Relaxed structures from a DFT study of F at the coincidence interface of Mo(110) with Ti(0001)

They can include metastable forms and reference structures, such as a clean host or a free molecule. Learned potentials proposed many of the starting structures, and made any amorphous part.

A periodic cell (FMo90Ti56), relaxed in r2SCAN with the first 29 atoms held:
147
Lattice="0 7.7175 0 -13.6428 0 0 -0.4604 0.2847 22.5876" pbc="T T T"
Ti -8.291 3.054 19.287
Ti -9.329 5.986 19.28
Ti -10.351 1.197 19.369
Ti -13.25 1.734 19.386
Ti -2.464 1.994 19.376
Ti -5.329 2.305 19.384
Ti -11.328 4.028 19.397
Ti -0.557 4.403 19.378
Ti -3.414 4.654 19.372
Ti -6.286 5.035 19.383
Ti -12.299 6.763 19.404
Ti -1.513 7.059 19.379
Ti -4.371 7.33 19.373
Ti -7.268 7.846 19.357
Mo -0.627 0.633 21.62
Mo -8.83 0.688 21.631
Mo -3.367 0.73 21.611
Mo -9.736 3.237 21.642
Mo -1.538 3.235 21.611
Mo -4.283 3.332 21.618
Mo -13.357 5.752 21.632
Mo -2.453 5.841 21.608
Mo -7.922 5.859 21.638
Mo -5.194 5.923 21.632
Mo -11.559 0.61 21.684
Mo -6.092 0.772 21.662
Mo -12.452 3.169 21.651
Mo -7.003 3.317 21.664
Mo -10.648 5.784 21.671
Mo -12.918 1.676 1.249
Mo -4.731 1.712 1.249
Mo -2.003 1.694 1.23
Mo -2.912 4.274 1.23
Mo -0.184 4.251 1.237
Mo -1.094 6.83 1.232
Mo -3.822 6.851 1.239
Mo -10.173 1.667 1.281
Mo -7.462 1.71 1.294
Mo -11.088 4.238 1.267
Mo -8.365 4.266 1.302
Mo -5.644 4.29 1.257
Mo -12.006 6.816 1.26
Mo -9.266 6.821 1.298
Mo -6.555 6.863 1.274
Mo -11.107 0.405 3.482
Mo -8.365 0.409 3.487
Mo -5.63 0.409 3.485
Mo -2.913 0.412 3.474
Mo -0.195 0.402 3.471
Mo -12.017 2.972 3.475
Mo -9.282 2.983 3.487
Mo -6.536 2.979 3.489
Mo -3.819 2.987 3.475
Mo -1.104 2.978 3.47
Mo -12.927 5.543 3.471
Mo -10.198 5.554 3.486
Mo -7.449 5.551 3.489
Mo -4.724 5.559 3.479
Mo -2.009 5.554 3.471
Mo -12.938 1.694 5.7
Mo -10.198 1.692 5.701
Mo -7.457 1.7 5.711
Mo -4.729 1.699 5.722
Mo -2.014 1.689 5.716
Mo -11.114 4.268 5.701
Mo -8.365 4.269 5.7
Mo -5.637 4.275 5.718
Mo -2.918 4.265 5.719
Mo -0.202 4.263 5.706
Mo -12.028 6.841 5.701
Mo -9.279 6.838 5.7
Mo -3.824 6.842 5.723
Mo -1.108 6.833 5.712
Mo -6.547 6.85 5.715
Mo -11.109 0.401 7.892
Mo -8.383 0.431 7.919
Mo -0.194 0.394 7.938
Mo -12.017 2.964 7.907
Mo -9.297 2.993 7.893
Mo -6.556 2.998 7.935
Mo -1.104 2.968 7.948
Mo -12.927 5.537 7.923
Mo -10.204 5.562 7.882
Mo -7.466 5.578 7.923
Mo -5.653 0.429 7.956
Mo -2.922 0.405 7.96
Mo -3.833 2.987 7.961
Mo -2.012 5.543 7.958
Mo -4.741 5.568 7.959
Mo -12.932 1.612 10.115
Mo -10.202 1.704 10.121
Mo -7.493 1.796 10.143
Mo -13.841 4.179 10.136
Mo -11.122 4.25 10.117
Mo -8.366 4.35 10.061
Mo -12.018 6.785 10.113
Mo -9.283 6.89 10.1
Mo -4.758 1.738 10.165
Mo -2.018 1.651 10.163
Mo -5.663 4.342 10.159
Mo -2.933 4.254 10.171
Mo -1.1 6.769 10.16
Mo -6.587 6.925 10.162
Mo -3.848 6.855 10.172
Ti -9.511 3.584 12.261
Ti -2.912 0.382 12.401
Ti -5.737 0.58 12.402
Ti -8.566 0.933 12.411
Ti -11.808 2.264 12.43
Ti -1.023 2.774 12.408
Ti -3.858 3.023 12.404
Ti -6.691 3.239 12.394
Ti -12.797 5.075 12.363
Ti -1.97 5.447 12.412
Ti -4.823 5.667 12.426
Ti -7.719 5.908 12.419
Ti -13.714 7.818 12.394
Ti -10.786 7.067 12.502
F -9.693 5.421 13.139
Ti -10.373 1.132 14.713
Ti -2.465 1.995 14.735
Ti -5.335 2.389 14.724
Ti -11.344 3.895 14.738
Ti -0.535 4.322 14.733
Ti -3.427 4.667 14.74
Ti -6.344 5.096 14.73
Ti -1.52 7.039 14.723
Ti -4.36 7.392 14.745
Ti -7.211 7.838 14.731
Ti -13.249 1.626 14.752
Ti -8.177 2.95 14.79
Ti -12.392 6.652 14.761
Ti -9.281 6.189 15.019
Ti -8.655 1.162 17.028
Ti -9.684 4.107 17.005
Ti -1.902 5.387 17.042
Ti -4.777 5.753 17.049
Ti -2.874 0.358 17.065
Ti -5.725 0.767 17.058
Ti -11.681 2.15 17.076
Ti -0.959 2.673 17.06
Ti -3.834 3.045 17.064
Ti -6.638 3.459 17.071
Ti -12.632 4.897 17.073
Ti -7.542 6.194 17.107
Ti -10.817 7.072 17.1
Ti -13.664 7.654 17.078

A periodic cell (FMo90Ti56), relaxed in r2SCAN with the first 29 atoms held:
147
Lattice="0 7.7175 0 -13.6428 0 0 -0.4604 0.2847 22.5876" pbc="T T T"
Ti -8.291 3.054 19.287
Ti -9.329 5.986 19.28
Ti -10.351 1.197 19.369
Ti -13.25 1.734 19.386
Ti -2.464 1.994 19.376
Ti -5.329 2.305 19.384
Ti -11.328 4.028 19.397
Ti -0.557 4.403 19.378
Ti -3.414 4.654 19.372
Ti -6.286 5.035 19.383
Ti -12.299 6.763 19.404
Ti -1.513 7.059 19.379
Ti -4.371 7.33 19.373
Ti -7.268 7.846 19.357
Mo -0.627 0.633 21.62
Mo -8.83 0.688 21.631
Mo -3.367 0.73 21.611
Mo -9.736 3.237 21.642
Mo -1.538 3.235 21.611
Mo -4.283 3.332 21.618
Mo -13.357 5.752 21.632
Mo -2.453 5.841 21.608
Mo -7.922 5.859 21.638
Mo -5.194 5.923 21.632
Mo -11.559 0.61 21.684
Mo -6.092 0.772 21.662
Mo -12.452 3.169 21.651
Mo -7.003 3.317 21.664
Mo -10.648 5.784 21.671
Mo -12.916 1.666 1.25
Mo -4.727 1.701 1.247
Mo -1.999 1.684 1.23
Mo -0.181 4.241 1.238
Mo -2.909 4.264 1.231
Mo -3.817 6.843 1.238
Mo -1.09 6.82 1.233
Mo -10.172 1.657 1.281
Mo -7.46 1.698 1.293
Mo -11.087 4.227 1.267
Mo -8.363 4.255 1.3
Mo -5.64 4.28 1.255
Mo -12.004 6.806 1.261
Mo -9.266 6.81 1.297
Mo -6.553 6.852 1.272
Mo -11.104 0.385 3.482
Mo -8.361 0.388 3.485
Mo -5.623 0.389 3.481
Mo -2.905 0.393 3.472
Mo -0.189 0.383 3.473
Mo -12.012 2.954 3.475
Mo -9.279 2.963 3.487
Mo -6.532 2.96 3.484
Mo -3.81 2.969 3.474
Mo -1.096 2.959 3.473
Mo -12.922 5.524 3.474
Mo -10.192 5.535 3.486
Mo -7.445 5.532 3.485
Mo -4.717 5.539 3.476
Mo -2 5.534 3.472
Mo -12.928 1.662 5.708
Mo -10.194 1.666 5.702
Mo -7.446 1.668 5.7
Mo -4.719 1.672 5.713
Mo -2.002 1.663 5.717
Mo -11.109 4.239 5.704
Mo -8.359 4.237 5.699
Mo -5.629 4.248 5.712
Mo -2.907 4.239 5.719
Mo -0.191 4.232 5.712
Mo -12.02 6.81 5.703
Mo -9.278 6.808 5.699
Mo -6.538 6.817 5.71
Mo -3.811 6.813 5.717
Mo -1.098 6.804 5.715
Mo -11.094 0.355 7.906
Mo -8.374 0.385 7.893
Mo -5.633 0.385 7.932
Mo -0.182 0.357 7.947
Mo -12.005 2.927 7.921
Mo -9.284 2.954 7.883
Mo -6.543 2.966 7.92
Mo -12.914 5.5 7.939
Mo -10.188 5.511 7.892
Mo -7.46 5.537 7.918
Mo -2.912 0.375 7.958
Mo -1.092 2.932 7.956
Mo -3.82 2.956 7.957
Mo -4.731 5.533 7.953
Mo -2.001 5.511 7.958
Mo -12.92 1.559 10.131
Mo -10.198 1.632 10.119
Mo -7.447 1.722 10.057
Mo -11.094 4.168 10.121
Mo -8.363 4.27 10.094
Mo -12.012 6.713 10.117
Mo -9.279 6.803 10.119
Mo -6.569 6.886 10.138
Mo -2.009 1.627 10.168
Mo -4.741 1.715 10.155
Mo -13.821 4.144 10.158
Mo -2.924 4.227 10.171
Mo -5.664 4.299 10.158
Mo -1.095 6.741 10.162
Mo -3.834 6.828 10.165
Ti -8.577 0.907 12.268
Ti -2.921 0.371 12.4
Ti -5.748 0.583 12.379
Ti -11.851 2.388 12.376
Ti -1.032 2.789 12.413
Ti -3.889 3.017 12.423
Ti -6.783 3.243 12.395
Ti -12.783 5.146 12.398
Ti -1.978 5.444 12.404
Ti -4.803 5.648 12.405
Ti -7.638 5.986 12.401
Ti -13.729 7.827 12.41
Ti -9.852 4.401 12.511
Ti -10.858 7.284 12.451
F -8.776 2.758 13.095
Ti -7.224 0.22 14.75
Ti -13.247 1.627 14.735
Ti -2.486 1.99 14.731
Ti -5.408 2.412 14.717
Ti -0.58 4.354 14.732
Ti -3.42 4.709 14.748
Ti -6.278 5.131 14.718
Ti -9.407 6.135 14.726
Ti -1.524 7.033 14.734
Ti -4.391 7.428 14.725
Ti -10.407 1.17 14.774
Ti -11.462 3.94 14.769
Ti -12.312 6.642 14.751
Ti -8.265 3.358 14.988
Ti -8.655 1.282 17.001
Ti -7.643 6.167 17.01
Ti -2.883 0.367 17.061
Ti -5.725 0.77 17.066
Ti -11.696 2.151 17.082
Ti -0.956 2.683 17.051
Ti -3.835 3.058 17.051
Ti -6.584 3.509 17.096
Ti -9.796 4.217 17.069
Ti -12.684 4.932 17.096
Ti -1.917 5.393 17.069
Ti -4.784 5.798 17.055
Ti -10.738 7.07 17.073
Ti -13.64 7.672 17.076

A periodic cell (FMo90Ti56), relaxed in r2SCAN with the first 29 atoms held:
147
Lattice="0 7.7175 0 -13.6428 0 0 -0.4604 0.2847 22.5876" pbc="T T T"
Ti -8.291 3.054 19.287
Ti -9.329 5.986 19.28
Ti -10.351 1.197 19.369
Ti -13.25 1.734 19.386
Ti -2.464 1.994 19.376
Ti -5.329 2.305 19.384
Ti -11.328 4.028 19.397
Ti -0.557 4.403 19.378
Ti -3.414 4.654 19.372
Ti -6.286 5.035 19.383
Ti -12.299 6.763 19.404
Ti -1.513 7.059 19.379
Ti -4.371 7.33 19.373
Ti -7.268 7.846 19.357
Mo -0.627 0.633 21.62
Mo -8.83 0.688 21.631
Mo -3.367 0.73 21.611
Mo -9.736 3.237 21.642
Mo -1.538 3.235 21.611
Mo -4.283 3.332 21.618
Mo -13.357 5.752 21.632
Mo -2.453 5.841 21.608
Mo -7.922 5.859 21.638
Mo -5.194 5.923 21.632
Mo -11.559 0.61 21.684
Mo -6.092 0.772 21.662
Mo -12.452 3.169 21.651
Mo -7.003 3.317 21.664
Mo -10.648 5.784 21.671
Mo -12.919 1.686 1.248
Mo -4.735 1.72 1.25
Mo -2.006 1.703 1.23
Mo -2.916 4.283 1.23
Mo -0.186 4.26 1.236
Mo -1.097 6.839 1.232
Mo -3.824 6.86 1.237
Mo -10.172 1.677 1.282
Mo -7.464 1.721 1.294
Mo -11.089 4.248 1.266
Mo -8.366 4.277 1.303
Mo -5.647 4.3 1.258
Mo -12.007 6.826 1.26
Mo -9.267 6.831 1.3
Mo -6.557 6.873 1.276
Mo -11.112 0.424 3.481
Mo -8.368 0.426 3.49
Mo -5.635 0.428 3.486
Mo -2.921 0.431 3.473
Mo -0.2 0.42 3.467
Mo -12.02 2.992 3.474
Mo -9.285 3.002 3.487
Mo -6.542 2.997 3.492
Mo -3.826 3.005 3.477
Mo -1.109 2.996 3.467
Mo -12.931 5.561 3.469
Mo -10.199 5.572 3.484
Mo -7.451 5.568 3.493
Mo -4.731 5.576 3.48
Mo -2.015 5.572 3.469
Mo -12.945 1.724 5.695
Mo -10.197 1.72 5.7
Mo -7.464 1.732 5.714
Mo -4.739 1.726 5.728
Mo -2.022 1.716 5.712
Mo -11.116 4.292 5.699
Mo -8.374 4.299 5.709
Mo -5.645 4.3 5.726
Mo -2.928 4.29 5.716
Mo -0.211 4.294 5.698
Mo -12.033 6.868 5.696
Mo -9.283 6.867 5.7
Mo -6.553 6.875 5.72
Mo -3.833 6.866 5.722
Mo -1.117 6.862 5.705
Mo -11.123 0.45 7.877
Mo -0.203 0.428 7.923
Mo -8.386 0.469 7.922
Mo -12.028 3.008 7.891
Mo -9.303 3.039 7.916
Mo -1.113 3.003 7.938
Mo -12.937 5.571 7.907
Mo -10.217 5.601 7.889
Mo -7.477 5.608 7.936
Mo -2.93 0.435 7.96
Mo -5.66 0.462 7.96
Mo -6.573 3.04 7.957
Mo -3.84 3.015 7.962
Mo -4.752 5.598 7.963
Mo -2.021 5.577 7.951
Mo -12.939 1.678 10.104
Mo -10.2 1.793 10.097
Mo -13.847 4.225 10.119
Mo -11.122 4.318 10.121
Mo -8.413 4.422 10.142
Mo -1.117 6.797 10.141
Mo -12.042 6.862 10.111
Mo -9.285 6.974 10.06
Mo -2.02 1.674 10.161
Mo -7.507 1.834 10.162
Mo -4.769 1.763 10.172
Mo -2.938 4.275 10.164
Mo -5.678 4.365 10.166
Mo -3.853 6.879 10.171
Mo -6.583 6.967 10.16
Ti -10.446 6.262 12.26
Ti -2.903 0.382 12.409
Ti -5.755 0.601 12.427
Ti -8.651 0.86 12.424
Ti -1.001 2.761 12.393
Ti -3.841 3.031 12.4
Ti -6.667 3.231 12.403
Ti -9.485 3.606 12.414
Ti -12.754 4.959 12.416
Ti -1.959 5.429 12.408
Ti -4.793 5.67 12.408
Ti -7.629 5.9 12.409
Ti -13.734 7.748 12.352
Ti -11.728 2.049 12.475
F -10.636 0.39 13.13
Ti -2.461 1.999 14.723
Ti -5.301 2.365 14.742
Ti -8.152 2.836 14.741
Ti -11.328 3.837 14.695
Ti -3.411 4.67 14.739
Ti -6.291 5.081 14.729
Ti -12.289 6.596 14.722
Ti -1.476 7.007 14.725
Ti -4.368 7.35 14.741
Ti -7.288 7.8 14.74
Ti -13.321 1.627 14.758
Ti -0.543 4.315 14.75
Ti -9.137 5.696 14.813
Ti -10.251 1.213 15
Ti -2.854 0.355 17.04
Ti -5.722 0.732 17.046
Ti -9.657 3.942 17.01
Ti -1.91 5.373 17.05
Ti -10.693 6.932 17.006
Ti -8.544 1.203 17.12
Ti -11.776 2.135 17.101
Ti -0.978 2.644 17.063
Ti -3.825 3.038 17.069
Ti -6.653 3.46 17.061
Ti -12.623 4.9 17.07
Ti -4.777 5.736 17.062
Ti -7.589 6.168 17.091
Ti -13.601 7.618 17.058

A periodic cell (FMo90Ti56), relaxed in r2SCAN with the first 29 atoms held:
147
Lattice="0 7.7175 0 -13.6428 0 0 -0.4604 0.2847 22.5876" pbc="T T T"
Ti -8.291 3.054 19.287
Ti -9.329 5.986 19.28
Ti -10.351 1.197 19.369
Ti -13.25 1.734 19.386
Ti -2.464 1.994 19.376
Ti -5.329 2.305 19.384
Ti -11.328 4.028 19.397
Ti -0.557 4.403 19.378
Ti -3.414 4.654 19.372
Ti -6.286 5.035 19.383
Ti -12.299 6.763 19.404
Ti -1.513 7.059 19.379
Ti -4.371 7.33 19.373
Ti -7.268 7.846 19.357
Mo -0.627 0.633 21.62
Mo -8.83 0.688 21.631
Mo -3.367 0.73 21.611
Mo -9.736 3.237 21.642
Mo -1.538 3.235 21.611
Mo -4.283 3.332 21.618
Mo -13.357 5.752 21.632
Mo -2.453 5.841 21.608
Mo -7.922 5.859 21.638
Mo -5.194 5.923 21.632
Mo -11.559 0.61 21.684
Mo -6.092 0.772 21.662
Mo -12.452 3.169 21.651
Mo -7.003 3.317 21.664
Mo -10.648 5.784 21.671
Mo -4.724 1.691 1.245
Mo -1.995 1.675 1.23
Mo -0.176 4.231 1.238
Mo -2.904 4.256 1.23
Mo -3.814 6.833 1.236
Mo -1.086 6.81 1.232
Mo -10.171 1.645 1.282
Mo -12.913 1.656 1.25
Mo -7.459 1.687 1.29
Mo -11.085 4.217 1.267
Mo -8.363 4.244 1.299
Mo -5.639 4.269 1.253
Mo -12.002 6.796 1.262
Mo -9.264 6.8 1.296
Mo -6.55 6.84 1.271
Mo -11.098 0.367 3.481
Mo -8.358 0.369 3.485
Mo -5.618 0.372 3.476
Mo -2.896 0.375 3.47
Mo -0.181 0.365 3.475
Mo -12.006 2.936 3.478
Mo -9.273 2.944 3.487
Mo -6.528 2.942 3.479
Mo -3.803 2.95 3.471
Mo -1.087 2.941 3.473
Mo -12.915 5.507 3.476
Mo -10.188 5.515 3.486
Mo -7.441 5.513 3.482
Mo -4.709 5.52 3.473
Mo -1.992 5.516 3.469
Mo -12.916 1.632 5.713
Mo -10.188 1.639 5.703
Mo -7.439 1.638 5.697
Mo -4.709 1.647 5.706
Mo -1.99 1.638 5.718
Mo -11.1 4.21 5.705
Mo -8.357 4.209 5.696
Mo -5.618 4.217 5.705
Mo -2.893 4.212 5.713
Mo -0.18 4.204 5.715
Mo -12.009 6.779 5.711
Mo -9.273 6.784 5.7
Mo -6.527 6.787 5.698
Mo -3.8 6.788 5.708
Mo -1.085 6.779 5.716
Mo -11.082 0.318 7.918
Mo -8.362 0.348 7.882
Mo -5.619 0.356 7.914
Mo -11.991 2.891 7.938
Mo -9.266 2.905 7.889
Mo -6.535 2.928 7.913
Mo -3.808 2.923 7.95
Mo -12.902 5.466 7.946
Mo -10.17 5.466 7.906
Mo -7.45 5.495 7.891
Mo -4.709 5.492 7.927
Mo -2.897 0.345 7.954
Mo -0.17 0.323 7.955
Mo -1.079 2.9 7.957
Mo -1.99 5.482 7.955
Mo -6.524 6.816 10.05
Mo -10.172 1.551 10.123
Mo -7.437 1.654 10.082
Mo -11.091 4.097 10.118
Mo -8.354 4.185 10.115
Mo -5.642 4.263 10.133
Mo -11.998 6.658 10.127
Mo -9.271 6.733 10.117
Mo -12.897 1.521 10.156
Mo -1.999 1.603 10.17
Mo -4.738 1.677 10.153
Mo -13.814 4.117 10.161
Mo -2.908 4.203 10.164
Mo -1.085 6.72 10.167
Mo -3.815 6.81 10.152
Ti -7.639 5.958 12.27
Ti -2.952 0.37 12.421
Ti -5.837 0.593 12.367
Ti -11.845 2.473 12.41
Ti -1.04 2.792 12.407
Ti -3.866 3.004 12.405
Ti -6.697 3.33 12.39
Ti -12.792 5.164 12.414
Ti -1.982 5.44 12.401
Ti -4.807 5.655 12.37
Ti -10.91 7.424 12.387
Ti -13.739 7.85 12.414
Ti -8.922 1.742 12.496
Ti -9.916 4.604 12.456
F -7.844 7.822 13.036
Ti -13.284 1.665 14.74
Ti -2.477 2.04 14.745
Ti -5.338 2.44 14.71
Ti -8.458 3.407 14.704
Ti -0.581 4.354 14.742
Ti -3.448 4.754 14.725
Ti -6.278 5.233 14.72
Ti -12.319 6.659 14.733
Ti -1.544 7.036 14.732
Ti -4.472 7.456 14.715
Ti -10.506 1.234 14.794
Ti -11.369 3.942 14.757
Ti -9.473 6.148 14.792
Ti -7.279 0.581 14.925
Ti -2.894 0.383 17.049
Ti -6.704 3.482 16.99
Ti -7.656 6.276 16.965
Ti -5.691 0.82 17.095
Ti -8.739 1.368 17.072
Ti -11.727 2.186 17.104
Ti -0.967 2.695 17.077
Ti -3.849 3.109 17.052
Ti -9.723 4.211 17.069
Ti -12.663 4.952 17.091
Ti -1.934 5.403 17.065
Ti -4.793 5.8 17.061
Ti -10.759 7.086 17.082
Ti -13.645 7.686 17.07

A periodic cell (FMo90Ti56), relaxed in r2SCAN with the first 29 atoms held:
147
Lattice="0 7.7175 0 -13.6428 0 0 -0.4604 0.2847 22.5876" pbc="T T T"
Ti -8.291 3.054 19.287
Ti -9.329 5.986 19.28
Ti -10.351 1.197 19.369
Ti -13.25 1.734 19.386
Ti -2.464 1.994 19.376
Ti -5.329 2.305 19.384
Ti -11.328 4.028 19.397
Ti -0.557 4.403 19.378
Ti -3.414 4.654 19.372
Ti -6.286 5.035 19.383
Ti -12.299 6.763 19.404
Ti -1.513 7.059 19.379
Ti -4.371 7.33 19.373
Ti -7.268 7.846 19.357
Mo -0.627 0.633 21.62
Mo -8.83 0.688 21.631
Mo -3.367 0.73 21.611
Mo -9.736 3.237 21.642
Mo -1.538 3.235 21.611
Mo -4.283 3.332 21.618
Mo -13.357 5.752 21.632
Mo -2.453 5.841 21.608
Mo -7.922 5.859 21.638
Mo -5.194 5.923 21.632
Mo -11.559 0.61 21.684
Mo -6.092 0.772 21.662
Mo -12.452 3.169 21.651
Mo -7.003 3.317 21.664
Mo -10.648 5.784 21.671
Mo -12.914 1.684 1.248
Mo -4.727 1.718 1.248
Mo -1.999 1.701 1.229
Mo -2.909 4.282 1.23
Mo -0.18 4.258 1.236
Mo -1.089 6.838 1.231
Mo -3.817 6.858 1.238
Mo -10.168 1.676 1.28
Mo -7.458 1.717 1.294
Mo -11.083 4.245 1.265
Mo -8.36 4.275 1.301
Mo -5.64 4.297 1.257
Mo -12.001 6.823 1.259
Mo -9.262 6.83 1.297
Mo -6.551 6.87 1.274
Mo -11.101 0.419 3.481
Mo -8.358 0.423 3.485
Mo -5.623 0.423 3.484
Mo -2.906 0.425 3.472
Mo -0.188 0.414 3.468
Mo -12.01 2.986 3.473
Mo -9.275 2.998 3.486
Mo -6.53 2.993 3.487
Mo -3.811 3 3.474
Mo -1.096 2.99 3.468
Mo -12.92 5.556 3.469
Mo -10.19 5.568 3.485
Mo -7.442 5.565 3.487
Mo -4.717 5.572 3.478
Mo -2.001 5.566 3.469
Mo -12.926 1.716 5.7
Mo -10.185 1.712 5.7
Mo -7.447 1.721 5.71
Mo -4.716 1.721 5.718
Mo -2 1.71 5.713
Mo -11.102 4.289 5.699
Mo -8.355 4.287 5.701
Mo -5.627 4.295 5.717
Mo -2.906 4.286 5.714
Mo -0.19 4.285 5.704
Mo -12.018 6.862 5.696
Mo -9.269 6.859 5.699
Mo -6.537 6.872 5.715
Mo -3.811 6.86 5.718
Mo -1.095 6.853 5.709
Mo -11.095 0.428 7.887
Mo -0.176 0.414 7.933
Mo -8.378 0.466 7.917
Mo -5.63 0.456 7.944
Mo -12.001 2.986 7.896
Mo -9.291 3.03 7.899
Mo -6.542 3.026 7.939
Mo -1.089 2.993 7.942
Mo -12.907 5.555 7.921
Mo -10.193 5.594 7.875
Mo -7.458 5.605 7.917
Mo -4.721 5.59 7.95
Mo -2.904 0.43 7.958
Mo -3.815 3.013 7.96
Mo -1.995 5.568 7.952
Mo -12.927 1.659 10.102
Mo -10.184 1.748 10.146
Mo -7.465 1.833 10.125
Mo -13.824 4.21 10.132
Mo -11.097 4.289 10.135
Mo -8.357 4.383 10.073
Mo -12.008 6.842 10.121
Mo -9.28 6.914 10.111
Mo -6.543 6.986 10.114
Mo -1.995 1.672 10.164
Mo -4.731 1.774 10.166
Mo -2.907 4.277 10.17
Mo -5.647 4.379 10.161
Mo -1.078 6.791 10.155
Mo -3.81 6.883 10.164
Ti -6.666 3.28 12.349
Ti -7.61 6.117 12.27
Ti -2.881 0.39 12.412
Ti -5.727 0.645 12.409
Ti -8.628 1.058 12.398
Ti -11.732 2.137 12.449
Ti -0.977 2.748 12.407
Ti -3.841 3.046 12.412
Ti -9.675 3.908 12.37
Ti -12.68 4.999 12.403
Ti -1.927 5.436 12.413
Ti -4.76 5.713 12.39
Ti -13.663 7.759 12.403
Ti -10.686 6.927 12.505
F -8.009 4.563 13.614
Ti -7.317 0.223 14.74
Ti -10.32 1.037 14.739
Ti -13.246 1.573 14.746
Ti -2.463 2.002 14.731
Ti -5.326 2.411 14.741
Ti -11.352 3.824 14.729
Ti -0.546 4.302 14.729
Ti -12.318 6.562 14.748
Ti -1.504 7.018 14.732
Ti -4.38 7.405 14.742
Ti -3.422 4.703 14.751
Ti -6.283 5.192 14.753
Ti -9.287 5.907 14.769
Ti -8.288 2.929 14.877
Ti -5.748 0.765 17.05
Ti -6.638 3.484 17.04
Ti -9.716 4.114 17.042
Ti -7.625 6.201 17.042
Ti -2.872 0.36 17.052
Ti -8.66 1.21 17.095
Ti -11.663 2.092 17.08
Ti -0.943 2.65 17.06
Ti -3.821 3.054 17.064
Ti -12.637 4.875 17.09
Ti -1.9 5.373 17.054
Ti -4.773 5.771 17.064
Ti -10.722 6.99 17.073
Ti -13.621 7.631 17.081

A periodic cell (FMo90Ti56), relaxed in r2SCAN with the first 29 atoms held:
147
Lattice="0 7.7175 0 -13.6428 0 0 -0.4604 0.2847 22.5876" pbc="T T T"
Ti -8.291 3.054 19.287
Ti -9.329 5.986 19.28
Ti -10.351 1.197 19.369
Ti -13.25 1.734 19.386
Ti -2.464 1.994 19.376
Ti -5.329 2.305 19.384
Ti -11.328 4.028 19.397
Ti -0.557 4.403 19.378
Ti -3.414 4.654 19.372
Ti -6.286 5.035 19.383
Ti -12.299 6.763 19.404
Ti -1.513 7.059 19.379
Ti -4.371 7.33 19.373
Ti -7.268 7.846 19.357
Mo -0.627 0.633 21.62
Mo -8.83 0.688 21.631
Mo -3.367 0.73 21.611
Mo -9.736 3.237 21.642
Mo -1.538 3.235 21.611
Mo -4.283 3.332 21.618
Mo -13.357 5.752 21.632
Mo -2.453 5.841 21.608
Mo -7.922 5.859 21.638
Mo -5.194 5.923 21.632
Mo -11.559 0.61 21.684
Mo -6.092 0.772 21.662
Mo -12.452 3.169 21.651
Mo -7.003 3.317 21.664
Mo -10.648 5.784 21.671
Mo -12.918 1.677 1.248
Mo -4.734 1.711 1.25
Mo -2.005 1.695 1.228
Mo -2.915 4.275 1.229
Mo -0.185 4.252 1.236
Mo -1.095 6.831 1.233
Mo -3.823 6.852 1.237
Mo -10.173 1.668 1.284
Mo -7.464 1.71 1.295
Mo -11.089 4.239 1.268
Mo -8.366 4.266 1.304
Mo -5.646 4.292 1.258
Mo -12.005 6.818 1.261
Mo -9.266 6.821 1.3
Mo -6.558 6.863 1.274
Mo -11.109 0.407 3.482
Mo -8.368 0.408 3.492
Mo -5.633 0.41 3.485
Mo -2.918 0.413 3.472
Mo -0.199 0.405 3.467
Mo -12.017 2.976 3.477
Mo -9.284 2.985 3.489
Mo -6.541 2.979 3.493
Mo -3.824 2.988 3.476
Mo -1.105 2.98 3.468
Mo -12.927 5.546 3.473
Mo -10.198 5.554 3.485
Mo -7.452 5.55 3.494
Mo -4.73 5.559 3.479
Mo -2.012 5.555 3.469
Mo -12.941 1.698 5.699
Mo -10.197 1.694 5.707
Mo -7.462 1.704 5.713
Mo -4.736 1.7 5.725
Mo -2.019 1.694 5.711
Mo -11.112 4.268 5.705
Mo -8.371 4.273 5.712
Mo -5.642 4.275 5.723
Mo -2.924 4.268 5.714
Mo -0.208 4.269 5.702
Mo -12.031 6.84 5.696
Mo -9.283 6.838 5.706
Mo -6.55 6.846 5.719
Mo -3.829 6.842 5.721
Mo -1.113 6.837 5.705
Mo -11.113 0.42 7.895
Mo -8.37 0.417 7.917
Mo -0.205 0.398 7.922
Mo -12.036 2.989 7.899
Mo -9.302 2.989 7.928
Mo -1.116 2.976 7.938
Mo -12.935 5.547 7.917
Mo -10.214 5.558 7.905
Mo -7.471 5.563 7.941
Mo -5.651 0.424 7.954
Mo -2.925 0.403 7.955
Mo -6.568 3.004 7.958
Mo -3.836 2.986 7.959
Mo -2.013 5.547 7.953
Mo -4.744 5.562 7.957
Mo -10.227 1.693 10.041
Mo -12.965 1.635 10.082
Mo -7.476 1.787 10.144
Mo -11.126 4.264 10.134
Mo -12.034 6.82 10.127
Mo -9.276 6.901 10.06
Mo -4.747 1.727 10.163
Mo -2.026 1.656 10.158
Mo -13.84 4.197 10.152
Mo -5.674 4.319 10.169
Mo -2.935 4.256 10.166
Mo -8.428 4.355 10.175
Mo -3.837 6.845 10.168
Mo -1.099 6.782 10.163
Mo -6.565 6.903 10.155
Ti -8.389 0.731 12.298
Ti -12.01 2.454 12.342
Ti -10.45 6.186 12.31
Ti -2.874 0.385 12.414
Ti -5.671 0.517 12.401
Ti -1.083 2.799 12.402
Ti -3.856 3.01 12.411
Ti -6.676 3.136 12.449
Ti -12.874 5.138 12.415
Ti -1.99 5.454 12.411
Ti -4.787 5.618 12.409
Ti -7.625 5.817 12.43
Ti -13.638 7.869 12.412
F -10.241 1.507 12.538
Ti -9.427 3.539 12.494
Ti -10.37 1.148 14.609
Ti -2.455 1.987 14.748
Ti -5.314 2.363 14.741
Ti -11.298 3.909 14.743
Ti -0.544 4.326 14.746
Ti -6.278 5.097 14.736
Ti -12.241 6.648 14.735
Ti -1.453 7.019 14.713
Ti -7.242 7.891 14.733
Ti -13.233 1.652 14.777
Ti -3.404 4.671 14.759
Ti -9.295 5.965 14.815
Ti -4.348 7.365 14.759
Ti -8.234 3.072 14.929
Ti -8.673 1.2 17.039
Ti -10.733 7.044 17.049
Ti -2.854 0.352 17.053
Ti -5.739 0.759 17.052
Ti -11.625 2.111 17.056
Ti -0.945 2.671 17.063
Ti -3.824 3.037 17.064
Ti -6.612 3.474 17.079
Ti -9.729 4.155 17.067
Ti -12.623 4.893 17.073
Ti -1.9 5.387 17.055
Ti -4.781 5.759 17.062
Ti -7.6 6.178 17.056
Ti -13.628 7.633 17.078
